Relaxed structures from a DFT study of CF2 adsorbed on bare Pd(111)

They can include metastable forms and reference structures, such as a clean host or a free molecule. Learned potentials proposed many of the starting structures, and made any amorphous part.

A slab (CF2Pd64), relaxed in r2SCAN+rVV10 with the first 32 atoms held:
67
Lattice="11.0037 0 0 -5.5019 9.5295 0 0 0 24" pbc="T T F"
Pd 0 1.589 5
Pd 2.751 1.589 5
Pd 5.503 1.589 5
Pd 8.254 1.589 5
Pd -1.375 3.971 5
Pd 1.375 3.971 5
Pd 4.127 3.971 5
Pd 6.878 3.971 5
Pd -2.751 6.354 5
Pd 0 6.354 5
Pd 2.751 6.354 5
Pd 5.503 6.354 5
Pd -4.127 8.736 5
Pd -1.375 8.736 5
Pd 1.375 8.736 5
Pd 4.127 8.736 5
Pd 1.375 0.794 7.246
Pd 4.127 0.794 7.246
Pd 6.878 0.794 7.246
Pd 9.629 0.794 7.246
Pd 0 3.177 7.246
Pd 2.751 3.177 7.246
Pd 5.503 3.177 7.246
Pd 8.254 3.177 7.246
Pd -1.375 5.559 7.246
Pd 1.375 5.559 7.246
Pd 4.127 5.559 7.246
Pd 6.878 5.559 7.246
Pd -2.751 7.942 7.246
Pd 0 7.942 7.246
Pd 2.751 7.942 7.246
Pd 5.503 7.942 7.246
Pd 1.371 2.388 9.47
Pd 4.131 2.388 9.468
Pd 6.878 2.372 9.474
Pd 9.631 2.372 9.476
Pd -0.003 4.771 9.475
Pd 2.752 4.769 9.476
Pd 5.505 4.77 9.474
Pd 8.252 4.762 9.463
Pd 1.376 7.149 9.479
Pd -4.125 7.157 9.492
Pd -1.371 7.157 9.492
Pd 4.129 7.151 9.479
Pd -5.48 9.518 9.523
Pd -2.75 9.528 9.5
Pd -0.021 9.518 9.521
Pd 2.751 9.52 9.487
Pd -0.001 1.598 11.746
Pd 2.755 1.649 11.701
Pd 5.517 1.597 11.737
Pd 8.263 1.576 11.739
Pd -1.365 3.959 11.727
Pd 1.38 3.983 11.728
Pd 4.138 3.982 11.727
Pd 6.885 3.958 11.725
Pd -2.741 6.293 11.692
Pd 5.504 6.348 11.733
Pd 0.012 6.351 11.741
Pd 2.756 6.364 11.733
Pd 1.368 8.734 11.747
Pd 4.146 8.736 11.752
Pd -4.106 8.747 11.885
Pd -1.388 8.749 11.886
C -2.748 8.707 13.348
F 2.753 0.226 14.186
F -2.747 7.633 14.156

A slab (CF2Pd64), relaxed in rev-vdW-DF2 with the first 32 atoms held:
67
Lattice="11.0752 0 0 -5.5376 9.5914 0 0 0 24.156" pbc="T T F"
Pd 0 1.599 5.033
Pd 2.769 1.599 5.033
Pd 5.539 1.599 5.033
Pd 8.308 1.599 5.033
Pd -1.384 3.997 5.033
Pd 1.384 3.997 5.033
Pd 4.154 3.997 5.033
Pd 6.923 3.997 5.033
Pd -2.769 6.395 5.033
Pd 0 6.395 5.033
Pd 2.769 6.395 5.033
Pd 5.539 6.395 5.033
Pd -4.154 8.793 5.033
Pd -1.384 8.793 5.033
Pd 1.384 8.793 5.033
Pd 4.154 8.793 5.033
Pd 1.384 0.799 7.293
Pd 4.154 0.799 7.293
Pd 6.923 0.799 7.293
Pd 9.692 0.799 7.293
Pd 0 3.198 7.293
Pd 2.769 3.198 7.293
Pd 5.539 3.198 7.293
Pd 8.308 3.198 7.293
Pd -1.384 5.595 7.293
Pd 1.384 5.595 7.293
Pd 4.154 5.595 7.293
Pd 6.923 5.595 7.293
Pd -2.769 7.994 7.293
Pd 0 7.994 7.293
Pd 2.769 7.994 7.293
Pd 5.539 7.994 7.293
Pd 1.383 2.389 9.536
Pd 4.144 2.405 9.528
Pd 6.924 2.405 9.527
Pd 9.688 2.39 9.535
Pd -2.769 4.803 9.534
Pd -0.004 4.793 9.523
Pd 2.762 4.804 9.535
Pd 5.535 4.802 9.537
Pd -4.154 7.2 9.539
Pd 4.15 7.198 9.539
Pd 5.534 9.584 9.547
Pd 5.535 0 9.558
Pd -1.387 7.207 9.55
Pd 1.385 7.206 9.55
Pd -2.75 9.582 9.583
Pd 2.744 9.582 9.581
Pd 0.002 1.59 11.81
Pd 2.761 1.611 11.816
Pd 8.313 1.611 11.807
Pd 5.534 1.665 11.764
Pd -1.385 3.989 11.798
Pd 1.387 3.99 11.798
Pd 4.149 4.014 11.799
Pd 6.926 4.012 11.799
Pd 0.002 6.34 11.758
Pd -2.773 6.394 11.804
Pd 2.772 6.397 11.812
Pd 5.535 6.41 11.805
Pd -4.139 8.796 11.823
Pd 4.137 8.795 11.82
Pd -1.365 8.807 11.96
Pd 1.36 8.809 11.962
C -0.004 8.778 13.445
F 5.533 0.247 14.285
F -0.005 7.7 14.265

A slab (CF2Pd64), relaxed in vdW-DF2 with the first 32 atoms held:
67
Lattice="11.5682 0 0 -5.7841 10.0183 0 0 0 25.2312" pbc="T T F"
Pd 0 1.671 5.256
Pd 2.892 1.671 5.256
Pd 5.785 1.671 5.256
Pd 8.677 1.671 5.256
Pd -1.446 4.175 5.256
Pd 1.445 4.175 5.256
Pd 4.339 4.175 5.256
Pd 7.231 4.175 5.256
Pd -2.892 6.68 5.256
Pd 0 6.68 5.256
Pd 2.892 6.68 5.256
Pd 5.785 6.68 5.256
Pd -4.339 9.184 5.256
Pd -1.446 9.184 5.256
Pd 1.445 9.184 5.256
Pd 4.339 9.184 5.256
Pd 1.445 0.835 7.618
Pd 4.339 0.835 7.618
Pd 7.231 0.835 7.618
Pd 10.123 0.835 7.618
Pd 0 3.34 7.618
Pd 2.892 3.34 7.618
Pd 5.785 3.34 7.618
Pd 8.677 3.34 7.618
Pd -1.446 5.844 7.618
Pd 1.445 5.844 7.618
Pd 4.339 5.844 7.618
Pd 7.231 5.844 7.618
Pd -2.892 8.349 7.618
Pd 0 8.349 7.618
Pd 2.892 8.349 7.618
Pd 5.785 8.349 7.618
Pd 4.328 2.513 9.944
Pd 7.236 2.513 9.944
Pd -0.004 5.002 9.937
Pd 1.446 2.49 9.957
Pd 10.12 2.491 9.956
Pd -2.89 5.018 9.954
Pd 2.884 5.019 9.956
Pd 5.783 5.016 9.957
Pd -4.338 7.52 9.96
Pd -1.447 7.531 9.976
Pd 1.448 7.531 9.976
Pd 4.335 7.518 9.96
Pd -2.865 10.004 10.016
Pd -0.002 10.016 9.987
Pd 2.861 10.005 10.013
Pd 5.782 10.006 9.973
Pd 0.007 1.652 12.333
Pd 2.886 1.685 12.34
Pd 8.688 1.682 12.329
Pd 5.782 1.761 12.27
Pd -1.444 4.159 12.317
Pd 1.452 4.16 12.317
Pd 4.337 4.198 12.319
Pd 7.241 4.196 12.319
Pd 0.008 6.596 12.262
Pd -2.892 6.681 12.324
Pd 2.898 6.681 12.335
Pd 5.784 6.7 12.325
Pd -4.31 9.186 12.349
Pd 4.314 9.185 12.344
Pd -1.421 9.205 12.54
Pd 1.421 9.205 12.541
C 0 9.173 14.03
F 5.782 0.226 14.887
F -0.001 8.075 14.856

A slab (Pd64), relaxed in rev-vdW-DF2 with the first 32 atoms held:
64
Lattice="11.0752 0 0 -5.5376 9.5914 0 0 0 24.156" pbc="T T F"
Pd 0 1.599 5.033
Pd 2.769 1.599 5.033
Pd 5.539 1.599 5.033
Pd 8.308 1.599 5.033
Pd -1.384 3.997 5.033
Pd 1.384 3.997 5.033
Pd 4.154 3.997 5.033
Pd 6.923 3.997 5.033
Pd -2.769 6.395 5.033
Pd 0 6.395 5.033
Pd 2.769 6.395 5.033
Pd 5.539 6.395 5.033
Pd -4.154 8.793 5.033
Pd -1.384 8.793 5.033
Pd 1.384 8.793 5.033
Pd 4.154 8.793 5.033
Pd 1.384 0.799 7.293
Pd 4.154 0.799 7.293
Pd 6.923 0.799 7.293
Pd 9.692 0.799 7.293
Pd 0 3.198 7.293
Pd 2.769 3.198 7.293
Pd 5.539 3.198 7.293
Pd 8.308 3.198 7.293
Pd -1.384 5.595 7.293
Pd 1.384 5.595 7.293
Pd 4.154 5.595 7.293
Pd 6.923 5.595 7.293
Pd -2.769 7.994 7.293
Pd 0 7.994 7.293
Pd 2.769 7.994 7.293
Pd 5.539 7.994 7.293
Pd 0.001 0 9.543
Pd 2.77 0 9.542
Pd 5.538 0 9.542
Pd 8.307 0 9.542
Pd -1.383 2.398 9.542
Pd 1.385 2.398 9.542
Pd 4.154 2.398 9.542
Pd 6.923 2.398 9.542
Pd -2.768 4.796 9.542
Pd 0.001 4.796 9.542
Pd 2.77 4.796 9.542
Pd 5.538 4.796 9.542
Pd -4.152 7.194 9.542
Pd -1.384 7.194 9.542
Pd 1.385 7.194 9.542
Pd 4.154 7.194 9.542
Pd 0.01 1.593 11.814
Pd 2.779 1.593 11.813
Pd 5.548 1.593 11.813
Pd 8.317 1.593 11.814
Pd -1.374 3.991 11.814
Pd 1.395 3.991 11.814
Pd 4.163 3.991 11.813
Pd 6.932 3.991 11.814
Pd -2.759 6.389 11.814
Pd 0.01 6.389 11.813
Pd 2.779 6.389 11.813
Pd 5.548 6.389 11.813
Pd -4.143 8.786 11.814
Pd -1.374 8.786 11.814
Pd 1.395 8.786 11.814
Pd 4.164 8.786 11.814

A slab (Pd64), relaxed in vdW-DF2 with the first 32 atoms held:
64
Lattice="11.5682 0 0 -5.7841 10.0183 0 0 0 25.2312" pbc="T T F"
Pd 0 1.671 5.256
Pd 2.892 1.671 5.256
Pd 5.785 1.671 5.256
Pd 8.677 1.671 5.256
Pd -1.446 4.175 5.256
Pd 1.445 4.175 5.256
Pd 4.339 4.175 5.256
Pd 7.231 4.175 5.256
Pd -2.892 6.68 5.256
Pd 0 6.68 5.256
Pd 2.892 6.68 5.256
Pd 5.785 6.68 5.256
Pd -4.339 9.184 5.256
Pd -1.446 9.184 5.256
Pd 1.445 9.184 5.256
Pd 4.339 9.184 5.256
Pd 1.445 0.835 7.618
Pd 4.339 0.835 7.618
Pd 7.231 0.835 7.618
Pd 10.123 0.835 7.618
Pd 0 3.34 7.618
Pd 2.892 3.34 7.618
Pd 5.785 3.34 7.618
Pd 8.677 3.34 7.618
Pd -1.446 5.844 7.618
Pd 1.445 5.844 7.618
Pd 4.339 5.844 7.618
Pd 7.231 5.844 7.618
Pd -2.892 8.349 7.618
Pd 0 8.349 7.618
Pd 2.892 8.349 7.618
Pd 5.785 8.349 7.618
Pd 0.001 0 9.967
Pd 2.893 0 9.967
Pd 5.785 0 9.967
Pd 8.677 0 9.967
Pd -1.445 2.504 9.967
Pd 1.447 2.505 9.967
Pd 4.339 2.505 9.966
Pd 7.231 2.505 9.967
Pd -2.891 5.009 9.967
Pd 0.001 5.009 9.967
Pd 2.893 5.009 9.967
Pd 5.785 5.009 9.967
Pd -4.337 7.514 9.967
Pd -1.445 7.514 9.967
Pd 1.447 7.514 9.967
Pd 4.339 7.514 9.967
Pd 0.011 1.664 12.339
Pd 2.903 1.664 12.339
Pd 5.795 1.664 12.339
Pd 8.687 1.664 12.339
Pd -1.435 4.168 12.339
Pd 1.457 4.168 12.339
Pd 4.349 4.168 12.339
Pd 7.241 4.168 12.339
Pd -2.881 6.673 12.339
Pd 0.011 6.673 12.339
Pd 2.903 6.673 12.339
Pd 5.795 6.673 12.339
Pd -4.327 9.178 12.339
Pd -1.435 9.178 12.339
Pd 1.457 9.178 12.339
Pd 4.349 9.178 12.339
